Relaxed structures: F-43m SiC(110) on Cc Cu2GeS3(010)

6 cells of SiC(110) on 2 of Cu2GeS3(010), with [1-11] along [101]; the film is strained by −1.2% and −2.1% in the plane and +0.7% along its normal. The learned potential PET-MAD placed the film on the substrate, for up to three pairs of terminations. DFT then relaxed up to 6 Å on each side of the interface, with the rest of the substrate held and the rest of the film rigid, and the same atoms of each slab alone.

The interface (72 C, 32 Cu, 16 Ge, 48 S and 72 Si atoms), relaxed in r2SCAN+rVV10:
240
Lattice="-4.3048 6.0674 0 -8.4963 -6.0674 0 0 0 53.76" pbc="T T F"
S -10.55 -0.777 7.194
S -4.15 -0.777 7.194
S -8.415 -3.732 7.287
S -6.32 2.336 7.287
Ge -10.279 -2.809 7.875
Ge -8.184 3.259 7.875
Cu -12.375 0.239 7.982
Cu -5.974 0.239 7.982
Cu -9.631 -0.06 9.186
Cu -3.231 -0.06 9.186
S -9.548 2.242 9.243
S -3.148 2.242 9.243
Cu -7.413 -3.082 9.265
S -7.436 -0.78 9.336
Cu -5.318 2.985 9.265
S -5.34 5.287 9.336
Cu -10.644 -3.025 11.145
Cu -4.243 -3.025 11.145
S -10.6 -0.742 11.145
S -4.199 -0.742 11.145
Ge -6.319 -0.128 11.115
Ge -4.224 5.94 11.115
S -8.486 -3.848 11.161
S -6.39 2.219 11.161
S -7.449 -0.81 13.012
Cu -9.601 -0.001 13.041
Cu -3.2 -0.001 13.041
S -9.55 2.277 13.033
S -3.15 2.277 13.033
S -5.353 5.258 13.012
Ge -7.357 -3.15 13.067
Ge -5.261 2.917 13.067
S -8.473 -3.805 14.853
Cu -10.616 -3.036 14.906
S -10.626 -0.771 14.914
S -4.225 -0.771 14.914
Cu -12.768 -0.002 14.861
Cu -6.367 -0.002 14.861
S -6.377 2.263 14.853
Cu -8.52 3.032 14.906
Cu -7.448 -3.034 16.726
S -7.398 -0.757 16.734
Ge -9.51 -0.117 16.7
Ge -3.109 -0.117 16.7
Cu -5.352 3.033 16.726
S -5.302 5.311 16.734
S -9.601 2.224 16.755
S -3.2 2.224 16.755
S -8.446 -3.791 18.619
S -10.649 -0.81 18.597
S -4.248 -0.81 18.597
Cu -6.4 -0.001 18.626
Cu 0 -0.001 18.626
S -6.35 2.277 18.619
Ge -10.557 -3.15 18.652
Ge -8.462 2.917 18.652
Cu -9.568 -0.002 20.446
Cu -3.167 -0.002 20.446
S -9.578 2.263 20.438
S -3.177 2.263 20.438
Cu -7.415 -3.036 20.491
S -7.425 -0.771 20.499
Cu -5.32 3.032 20.491
S -5.329 5.297 20.499
S -8.496 -3.843 22.34
Cu -4.248 -3.034 22.311
S -10.598 -0.757 22.319
S -4.197 -0.757 22.319
Ge -12.71 -0.117 22.285
Ge -6.309 -0.117 22.285
S -6.401 2.224 22.34
Cu -2.152 3.033 22.311
S -7.501 -0.792 24.14
Ge -7.313 -3.135 24.228
S -9.531 2.209 24.194
S -3.15 2.24 24.157
Ge -5.253 2.927 24.224
S -5.395 5.253 24.197
Cu -9.688 -0.073 24.252
Cu -3.256 -0.014 24.286
Cu -6.349 0.152 25.879
S -8.376 -3.962 25.969
Cu -10.448 -3.166 25.96
S -4.367 -0.907 26.044
Cu -12.635 -0.186 25.958
S -6.289 2.418 26.102
S -10.541 -0.929 26.163
Cu -8.652 2.739 26.217
S -7.525 -0.949 27.576
Ge -9.343 0.545 27.558
S -3.212 1.984 27.641
Cu -4.947 3.52 27.752
Cu -8.441 -3.034 28.071
Ge -4.036 -0.06 28.099
S -4.282 5.877 28.303
S -8.397 3.042 28.459
Si -6.73 -4.171 29.523
C -9.789 -2.614 29.536
Si -6.543 -1.131 29.507
C -9.896 0.402 29.514
C -5.526 0.393 29.492
C -5.481 -2.728 29.567
Si -10.887 -1.119 29.613
Si -2.41 -1.137 29.609
C -1.199 0.296 29.608
Si -2.203 1.906 29.551
Si -6.615 1.96 29.64
C -5.641 3.452 29.606
C -7.644 -1.149 31.038
Si -8.776 0.36 31.045
C -7.682 -4.167 31.135
Si -8.755 -2.643 31.08
C -11.932 -1.155 31.146
Si -4.497 0.392 31.108
C -7.701 1.858 31.147
C -3.389 1.875 31.051
Si -4.51 3.403 31.066
Si -8.698 -5.712 31.183
Si -4.469 -2.685 31.18
C -3.454 -1.137 31.157
Si -6.618 -1.14 32.64
C -9.813 0.365 32.633
Si -2.362 1.893 32.646
Si -6.601 -4.188 32.662
C -9.785 -2.656 32.662
C -5.547 -2.665 32.682
Si -10.873 -1.157 32.677
Si -2.352 -1.154 32.673
C -5.552 0.381 32.658
C -1.292 0.369 32.683
Si -6.635 1.883 32.682
C -5.561 3.399 32.65
Si -8.722 -5.7 34.222
C -7.654 -4.183 34.213
Si -8.738 -2.667 34.208
Si -4.477 -2.664 34.222
C -11.942 -1.145 34.215
C -7.674 -1.143 34.195
C -3.409 -1.148 34.217
Si -8.763 0.369 34.199
Si -4.49 0.369 34.208
C -7.699 1.891 34.218
C -3.425 1.891 34.199
Si -4.513 3.402 34.205
Si -6.599 -4.182 35.758
C -9.798 -2.662 35.758
C -5.531 -2.662 35.758
Si -10.885 -1.149 35.758
Si -6.618 -1.149 35.758
Si -2.351 -1.149 35.758
C -9.817 0.371 35.758
C -5.55 0.371 35.758
C -1.283 0.371 35.758
Si -6.637 1.885 35.758
Si -2.369 1.885 35.758
C -5.569 3.405 35.758
Si -8.723 -5.699 37.308
C -7.655 -4.179 37.308
Si -8.742 -2.665 37.308
Si -4.475 -2.665 37.308
C -11.941 -1.145 37.308
C -7.674 -1.145 37.308
C -3.407 -1.145 37.308
Si -8.761 0.368 37.308
Si -4.494 0.368 37.308
C -7.693 1.888 37.308
C -3.426 1.888 37.308
Si -4.512 3.402 37.308
Si -6.599 -4.182 38.857
C -9.798 -2.662 38.857
C -5.531 -2.662 38.857
Si -10.885 -1.149 38.857
Si -6.618 -1.149 38.857
Si -2.351 -1.149 38.857
C -9.817 0.371 38.857
C -5.55 0.371 38.857
C -1.283 0.371 38.857
Si -6.637 1.885 38.857
Si -2.369 1.885 38.857
C -5.569 3.405 38.857
Si -8.723 -5.699 40.407
C -7.655 -4.179 40.407
Si -8.742 -2.665 40.407
Si -4.475 -2.665 40.407
C -11.941 -1.145 40.407
C -7.674 -1.145 40.407
C -3.407 -1.145 40.407
Si -8.761 0.368 40.407
Si -4.494 0.368 40.407
C -7.693 1.888 40.407
C -3.426 1.888 40.407
Si -4.512 3.402 40.407
C -9.801 -2.661 41.95
C -5.534 -2.66 41.95
C -9.819 0.373 41.95
C -5.553 0.373 41.95
C -1.285 0.373 41.95
C -5.571 3.407 41.95
Si -6.6 -4.18 41.955
Si -10.886 -1.147 41.955
Si -6.619 -1.147 41.955
Si -2.352 -1.147 41.955
Si -6.638 1.887 41.955
Si -2.37 1.887 41.955
Si -8.719 -5.701 43.478
C -7.651 -4.181 43.506
Si -8.737 -2.667 43.478
Si -4.47 -2.667 43.478
C -11.937 -1.147 43.506
C -7.67 -1.147 43.506
C -3.403 -1.147 43.506
Si -8.756 0.366 43.478
Si -4.489 0.366 43.478
C -7.689 1.886 43.506
C -3.422 1.886 43.506
Si -4.508 3.4 43.478
Si -6.601 -4.186 45.094
C -9.822 -2.666 45.05
C -5.555 -2.666 45.05
Si -10.887 -1.152 45.094
Si -6.62 -1.152 45.094
Si -2.353 -1.152 45.094
C -9.841 0.367 45.05
C -5.574 0.367 45.05
C -1.306 0.367 45.05
Si -6.638 1.881 45.094
Si -2.371 1.881 45.094
C -5.592 3.401 45.05
Si -8.502 -5.704 46.354
Si -8.521 -2.671 46.354
Si -4.254 -2.671 46.354
Si -8.54 0.363 46.354
Si -4.273 0.363 46.354
Si -4.292 3.397 46.354
C -7.677 -4.184 46.6
C -11.963 -1.15 46.6
C -7.695 -1.15 46.6
C -3.428 -1.15 46.6
C -7.714 1.884 46.6
C -3.447 1.884 46.6

The strained slab of F-43m SiC(110) alone (72 C and 72 Si atoms), relaxed in r2SCAN+rVV10:
144
Lattice="-4.3048 6.0674 0 -8.4963 -6.0674 0 0 0 30.24" pbc="T T F"
C -9.826 -2.657 6.584
C -5.559 -2.657 6.584
C -9.845 0.377 6.584
C -5.578 0.377 6.584
C -1.311 0.377 6.584
C -5.597 3.411 6.584
Si -6.411 -4.178 6.829
Si -10.697 -1.144 6.829
Si -6.43 -1.144 6.829
Si -2.163 -1.144 6.829
Si -6.449 1.89 6.829
Si -2.182 1.89 6.829
Si -8.742 -5.694 8.097
C -7.694 -4.174 8.143
Si -8.761 -2.66 8.097
Si -4.494 -2.661 8.097
C -11.98 -1.14 8.143
C -7.713 -1.141 8.143
C -3.446 -1.141 8.143
Si -8.78 0.373 8.097
Si -4.513 0.373 8.097
C -7.731 1.893 8.143
C -3.464 1.893 8.143
Si -4.532 3.407 8.097
Si -6.608 -4.178 9.713
C -9.807 -2.658 9.694
C -5.54 -2.658 9.694
Si -10.895 -1.144 9.714
Si -6.628 -1.144 9.713
Si -2.36 -1.144 9.714
C -9.826 0.375 9.694
C -5.559 0.375 9.694
C -1.292 0.376 9.694
Si -6.646 1.889 9.714
Si -2.379 1.889 9.714
C -5.578 3.409 9.694
Si -8.742 -5.694 11.245
C -7.675 -4.174 11.25
Si -8.761 -2.66 11.245
Si -4.494 -2.661 11.245
Si -8.78 0.373 11.245
Si -4.513 0.373 11.245
Si -4.532 3.407 11.245
C -11.961 -1.14 11.25
C -7.694 -1.141 11.25
C -3.427 -1.141 11.25
C -7.713 1.893 11.25
C -3.446 1.893 11.25
Si -6.614 -4.177 12.797
C -9.814 -2.657 12.797
C -5.547 -2.657 12.797
Si -10.9 -1.143 12.797
Si -6.633 -1.143 12.797
Si -2.366 -1.143 12.797
C -9.833 0.377 12.797
C -5.566 0.377 12.797
C -1.299 0.377 12.797
Si -6.652 1.891 12.797
Si -2.385 1.891 12.797
C -5.585 3.41 12.797
Si -8.738 -5.694 14.347
C -7.671 -4.174 14.347
Si -8.757 -2.66 14.347
Si -4.49 -2.66 14.347
C -11.957 -1.14 14.347
C -7.69 -1.14 14.347
C -3.423 -1.14 14.347
Si -8.776 0.374 14.347
Si -4.509 0.374 14.347
C -7.709 1.894 14.347
C -3.442 1.894 14.347
Si -4.528 3.407 14.347
Si -6.614 -4.177 15.896
C -9.814 -2.657 15.896
C -5.547 -2.657 15.896
Si -10.9 -1.143 15.896
Si -6.633 -1.143 15.896
Si -2.366 -1.143 15.896
C -9.833 0.377 15.896
C -5.566 0.377 15.896
C -1.299 0.377 15.896
Si -6.652 1.891 15.896
Si -2.385 1.891 15.896
C -5.585 3.41 15.896
Si -8.738 -5.694 17.446
C -7.671 -4.174 17.445
Si -8.757 -2.66 17.446
Si -4.49 -2.66 17.446
C -11.957 -1.14 17.445
C -7.69 -1.14 17.445
C -3.423 -1.14 17.445
Si -8.776 0.374 17.446
Si -4.509 0.374 17.446
C -7.709 1.894 17.445
C -3.442 1.894 17.445
Si -4.528 3.407 17.446
Si -6.615 -4.175 18.994
C -9.816 -2.655 18.989
C -5.549 -2.655 18.989
Si -10.901 -1.141 18.994
Si -6.634 -1.141 18.994
Si -2.367 -1.141 18.994
C -9.835 0.378 18.989
C -5.568 0.378 18.989
C -1.301 0.378 18.989
Si -6.653 1.892 18.994
Si -2.386 1.892 18.994
C -5.587 3.412 18.989
Si -8.734 -5.696 20.517
C -7.667 -4.176 20.545
Si -8.753 -2.662 20.517
Si -4.486 -2.662 20.517
C -11.953 -1.142 20.545
C -7.686 -1.142 20.545
C -3.419 -1.142 20.545
Si -8.772 0.372 20.517
Si -4.505 0.372 20.517
C -7.705 1.892 20.545
C -3.438 1.892 20.545
Si -4.524 3.405 20.517
Si -6.616 -4.181 22.133
C -9.837 -2.661 22.089
C -5.57 -2.661 22.089
Si -10.902 -1.147 22.133
Si -6.635 -1.147 22.133
Si -2.368 -1.147 22.133
C -9.856 0.373 22.089
C -5.589 0.373 22.089
C -1.322 0.373 22.089
Si -6.654 1.887 22.133
Si -2.387 1.887 22.133
C -5.608 3.406 22.089
Si -8.518 -5.699 23.393
Si -8.537 -2.665 23.393
Si -4.27 -2.665 23.393
Si -8.556 0.368 23.393
Si -4.289 0.368 23.393
Si -4.308 3.402 23.393
C -7.692 -4.178 23.639
C -11.978 -1.145 23.639
C -7.711 -1.145 23.639
C -3.444 -1.145 23.639
C -7.73 1.889 23.639
C -3.463 1.889 23.639
